Relaxed surfaces of Mn2Fe3Al4 (P-3m1)

Miller indices refer to the conventional cell with roughly a = 4.2 Å, c = 7.7 Å. A slab's termination, or an adsorbate's site, needn't be the most stable one. Unless it was free, the lattice is the bulk crystal's, which may come from another functional.

A (10-13) slab (20 Al, 15 Fe and 10 Mn atoms, net moment 68.3 μB), relaxed in r2SCAN:
45
Lattice="4.1837 0 0 2.0919 13.357 0 0 0 22.9187" pbc="T T F"
Al 4.185 6.124 6.954
Al 4.185 8.918 6.987
Al 4.185 2.871 7.216
Mn 2.093 4.629 7.219
Mn 2.092 10.373 7.191
Al 4.185 11.951 7.216
Fe 2.093 1.398 7.389
Fe 2.093 7.529 7.361
Fe 4.185 0.053 7.537
Mn 4.184 7.509 9.183
Al 2.093 3.069 9.29
Fe 4.185 4.593 9.272
Fe 2.093 11.778 9.331
Al 2.093 6.082 9.369
Al 2.093 8.996 9.39
Al 4.185 13.321 9.431
Mn 4.185 1.569 9.479
Fe 4.184 10.489 9.476
Fe 4.184 8.888 11.334
Mn 2.092 4.557 11.352
Al 4.184 6.091 11.382
Fe 2.092 1.563 11.459
Al 4.184 3.132 11.456
Al 2.092 10.392 11.537
Al 2.092 13.351 11.463
Fe 2.092 7.595 11.585
Mn 4.184 11.926 11.566
Mn 4.182 1.557 13.44
Fe 2.091 5.994 13.443
Al 2.091 3.162 13.487
Al 4.183 7.487 13.529
Al 4.183 10.401 13.55
Al 2.09 0.057 13.629
Fe 4.183 4.705 13.588
Fe 2.091 11.891 13.647
Mn 2.091 8.974 13.735
Fe 4.183 3.074 15.382
Fe 2.091 1.728 15.529
Fe 4.183 8.955 15.557
Al 4.183 0.255 15.703
Al 2.091 4.532 15.702
Mn 4.183 6.11 15.728
Mn 4.183 11.854 15.7
Al 2.091 7.565 15.932
Al 2.091 10.359 15.965

A (10-13) slab with O added as an adsorbate (40 Al, 30 Fe, 20 Mn and 1 O atoms, net moment 135.1 μB), relaxed in r2SCAN with the first 54 atoms held:
91
Lattice="8.3674 0 0 2.0919 13.357 0 0 0 22.9187" pbc="T T F"
Al 4.185 6.124 5.704
Al 8.368 6.124 5.704
Al 4.185 8.918 5.737
Al 8.368 8.918 5.737
Mn 2.092 10.373 5.941
Mn 6.276 10.373 5.941
Al 4.185 2.871 5.966
Al 8.369 2.871 5.966
Mn 2.093 4.629 5.969
Mn 6.276 4.629 5.969
Al 4.185 11.951 5.966
Al 8.368 11.951 5.966
Fe 2.093 1.398 6.139
Fe 6.277 1.398 6.139
Fe 2.093 7.529 6.111
Fe 6.276 7.529 6.111
Fe 4.185 0.053 6.287
Fe 8.368 0.053 6.287
Mn 4.184 7.509 7.933
Mn 8.368 7.509 7.933
Al 2.093 3.069 8.04
Al 6.277 3.069 8.04
Fe 4.185 4.593 8.022
Fe 8.369 4.593 8.022
Al 2.093 6.082 8.119
Al 6.277 6.082 8.119
Al 2.093 8.996 8.14
Al 6.276 8.996 8.14
Fe 2.093 11.778 8.081
Fe 6.276 11.778 8.081
Mn 4.185 1.569 8.229
Mn 8.369 1.569 8.229
Fe 4.184 10.489 8.226
Fe 8.368 10.489 8.226
Al 4.185 13.321 8.181
Al 8.369 13.321 8.181
Mn 2.092 4.557 10.102
Mn 6.275 4.557 10.102
Al 4.184 6.091 10.132
Al 8.367 6.091 10.132
Fe 4.184 8.888 10.084
Fe 8.367 8.888 10.084
Fe 2.092 1.563 10.209
Fe 6.276 1.563 10.209
Al 4.184 3.132 10.206
Al 8.367 3.132 10.206
Al 2.092 13.351 10.213
Al 6.276 13.351 10.213
Fe 2.092 7.595 10.335
Fe 6.276 7.595 10.335
Al 2.092 10.392 10.287
Al 6.276 10.392 10.287
Mn 4.184 11.926 10.316
Mn 8.368 11.926 10.316
Fe 2.09 5.99 12.129
Mn 4.183 1.552 12.171
Mn 8.355 1.556 12.175
Al 2.087 3.158 12.22
Al 6.271 3.164 12.236
Fe 6.274 5.988 12.177
Al 4.205 7.48 12.304
Al 8.342 7.48 12.304
Al 4.155 10.396 12.282
Al 8.395 10.401 12.285
Al 2.082 0.072 12.366
Al 6.276 0.056 12.364
Fe 4.178 4.721 12.364
Fe 8.367 4.719 12.363
Fe 2.093 11.901 12.384
Fe 6.268 11.882 12.399
Mn 2.089 8.925 12.517
Mn 6.276 9.015 12.475
Fe 4.194 3.042 14.108
Fe 8.349 3.043 14.113
Fe 2.084 1.732 14.279
Fe 6.273 1.707 14.261
Fe 4.175 8.996 14.293
Fe 8.366 8.999 14.295
Al 8.365 0.247 14.44
Al 4.176 0.267 14.44
Al 6.272 4.562 14.436
Mn 4.208 11.866 14.412
Mn 8.33 11.863 14.426
Al 2.087 4.377 14.514
Mn 4.128 6.129 14.56
Mn 8.413 6.127 14.56
Al 6.27 7.567 14.639
Al 2.089 10.446 14.705
Al 6.267 10.353 14.739
Al 2.088 7.786 14.86
O 2.086 6.021 15.294

A (10-13) slab (40 Al, 30 Fe and 20 Mn atoms, net moment 135.2 μB), relaxed in r2SCAN with the first 54 atoms held:
90
Lattice="8.3674 0 0 2.0919 13.357 0 0 0 22.9187" pbc="T T F"
Al 4.185 6.124 5.704
Al 8.368 6.124 5.704
Al 4.185 8.918 5.737
Al 8.368 8.918 5.737
Mn 2.092 10.373 5.941
Mn 6.276 10.373 5.941
Al 4.185 2.871 5.966
Al 8.369 2.871 5.966
Mn 2.093 4.629 5.969
Mn 6.276 4.629 5.969
Al 4.185 11.951 5.966
Al 8.368 11.951 5.966
Fe 2.093 1.398 6.139
Fe 6.277 1.398 6.139
Fe 2.093 7.529 6.111
Fe 6.276 7.529 6.111
Fe 4.185 0.053 6.287
Fe 8.368 0.053 6.287
Mn 4.184 7.509 7.933
Mn 8.368 7.509 7.933
Al 2.093 3.069 8.04
Al 6.277 3.069 8.04
Fe 4.185 4.593 8.022
Fe 8.369 4.593 8.022
Al 2.093 6.082 8.119
Al 6.277 6.082 8.119
Al 2.093 8.996 8.14
Al 6.276 8.996 8.14
Fe 2.093 11.778 8.081
Fe 6.276 11.778 8.081
Mn 4.185 1.569 8.229
Mn 8.369 1.569 8.229
Fe 4.184 10.489 8.226
Fe 8.368 10.489 8.226
Al 4.185 13.321 8.181
Al 8.369 13.321 8.181
Mn 2.092 4.557 10.102
Mn 6.275 4.557 10.102
Al 4.184 6.091 10.132
Al 8.367 6.091 10.132
Fe 4.184 8.888 10.084
Fe 8.367 8.888 10.084
Fe 2.092 1.563 10.209
Fe 6.276 1.563 10.209
Al 4.184 3.132 10.206
Al 8.367 3.132 10.206
Al 2.092 13.351 10.213
Al 6.276 13.351 10.213
Fe 2.092 7.595 10.335
Fe 6.276 7.595 10.335
Al 2.092 10.392 10.287
Al 6.276 10.392 10.287
Mn 4.184 11.926 10.316
Mn 8.368 11.926 10.316
Mn 4.179 1.554 12.186
Mn 8.363 1.558 12.186
Al 2.089 3.162 12.232
Al 6.271 3.16 12.23
Fe 2.091 5.998 12.188
Fe 6.275 5.989 12.179
Fe 4.183 4.708 12.339
Fe 8.365 4.707 12.339
Al 4.191 7.488 12.28
Al 8.359 7.487 12.281
Al 4.173 10.398 12.291
Al 8.378 10.399 12.291
Al 2.084 0.055 12.369
Al 6.278 0.055 12.371
Fe 2.091 11.891 12.39
Fe 6.275 11.882 12.397
Mn 2.091 8.963 12.484
Mn 6.276 8.988 12.483
Fe 4.183 3.072 14.125
Fe 8.364 3.072 14.126
Fe 2.09 1.724 14.26
Fe 6.273 1.724 14.265
Fe 4.181 8.958 14.298
Fe 8.365 8.958 14.299
Al 8.364 0.249 14.442
Al 4.181 0.251 14.444
Al 2.09 4.533 14.447
Al 6.274 4.539 14.437
Mn 8.36 11.849 14.433
Mn 4.186 11.851 14.432
Mn 4.177 6.115 14.478
Mn 8.369 6.114 14.48
Al 2.089 7.574 14.691
Al 6.273 7.564 14.667
Al 2.089 10.363 14.706
Al 6.273 10.355 14.727

A (11-20) slab (20 Al, 15 Fe and 10 Mn atoms, net moment 69.9 μB), relaxed in r2SCAN:
45
Lattice="7.2464 0 0 0 7.7628 0 0 0 22.6474" pbc="T T F"
Al 4.972 1.083 6.897
Al 2.274 6.68 6.897
Mn 2.427 1.502 7.039
Mn 4.819 6.261 7.039
Al 0.075 2.585 7.204
Fe 4.862 3.654 7.224
Fe 2.384 4.109 7.224
Al 7.172 5.178 7.204
Fe 0 0 7.385
Fe 3.623 0 9.12
Al 3.613 2.581 9.146
Al 3.634 5.182 9.146
Mn 6.002 1.578 9.248
Mn 1.244 6.185 9.248
Al 1.243 0.996 9.288
Fe 1.225 3.622 9.307
Fe 6.021 4.14 9.307
Al 6.003 6.767 9.288
Fe 0 0 11.324
Al 4.802 0.792 11.324
Mn 2.486 1.776 11.324
Al 7.224 2.588 11.324
Fe 4.793 3.47 11.324
Fe 2.453 4.293 11.324
Al 0.022 5.175 11.324
Mn 4.76 5.986 11.324
Al 2.444 6.971 11.324
Fe 1.225 3.622 13.34
Fe 6.021 4.14 13.34
Al 1.243 0.996 13.36
Mn 6.002 1.578 13.4
Mn 1.244 6.185 13.4
Al 6.003 6.767 13.36
Fe 3.623 0 13.527
Al 3.613 2.581 13.501
Al 3.634 5.182 13.501
Fe 0 0 15.262
Al 0.075 2.585 15.443
Fe 4.862 3.654 15.424
Fe 2.384 4.109 15.424
Al 7.172 5.178 15.443
Mn 2.427 1.502 15.608
Mn 4.819 6.261 15.608
Al 4.972 1.083 15.75
Al 2.274 6.68 15.75

A (0001) slab (16 Al, 12 Fe and 8 Mn atoms, net moment 54.5 μB), relaxed in r2SCAN with the first 16 atoms held:
36
Lattice="4.1837 0 0 0 7.2464 0 0 0 29.8056" pbc="T T F"
Fe 2.092 1.208 12.366
Fe 0 4.831 12.366
Fe 0 2.415 12.963
Fe 2.092 6.039 12.963
Al 0 0 13.949
Al 2.092 3.623 13.949
Mn 2.092 1.208 14.903
Mn 0 4.831 14.903
Al 0 2.415 15.645
Al 2.092 6.039 15.645
Fe 0 0 16.546
Fe 2.092 3.623 16.546
Al 2.092 1.208 17.446
Al 0 4.831 17.446
Mn 0 2.415 18.189
Mn 2.092 6.039 18.189
Mn 2.092 1.163 7.314
Al 0 2.682 7.742
Al 2.092 5.846 7.847
Fe 0 0.148 8.733
Fe 2.092 3.492 8.827
Al 0 4.871 9.405
Al 2.092 1.202 9.828
Mn 0 2.492 10.383
Mn 2.092 5.984 10.422
Al 0 0.017 11.363
Al 2.092 3.614 11.394
Al 0 0.027 19.13
Al 2.092 3.596 19.163
Fe 0 4.846 20
Fe 2.092 1.186 20.244
Fe 0 2.476 20.678
Fe 2.092 5.96 20.807
Al 0 0.161 21.682
Al 2.092 3.383 21.743
Mn 0 4.858 22.413

A (10-12) slab (16 Al, 12 Fe and 8 Mn atoms, net moment 55.4 μB), relaxed in r2SCAN:
36
Lattice="4.1837 0 0 0 10.6194 0 0 0 24.399" pbc="T T F"
Fe 0 0.742 7.31
Al 2.092 9.892 7.421
Mn 0 8.448 7.581
Al 2.092 6.997 7.734
Al 2.092 4.262 8.156
Fe 0 5.695 8.372
Mn 0 2.978 8.856
Al 2.092 1.366 8.953
Fe 0 10.346 9.388
Fe 2.092 9.038 9.836
Al 0 7.56 10.037
Mn 2.092 6.026 10.137
Al 0 4.717 10.712
Fe 2.092 3.223 10.802
Al 0 1.764 11.117
Mn 2.092 0.373 11.419
Al 0 9.432 11.807
Fe 2.092 7.873 11.932
Fe 0 6.679 12.467
Al 2.092 5.119 12.592
Mn 0 3.56 12.98
Al 2.092 2.168 13.282
Fe 0 0.709 13.597
Al 2.092 9.835 13.687
Mn 0 8.525 14.262
Al 2.092 6.991 14.362
Fe 0 5.513 14.563
Fe 2.092 4.205 15.011
Al 0 2.567 15.446
Mn 2.092 0.954 15.543
Fe 2.092 8.857 16.027
Al 0 10.29 16.243
Al 0 7.555 16.665
Mn 2.092 6.104 16.818
Al 0 4.66 16.978
Fe 2.092 3.19 17.09
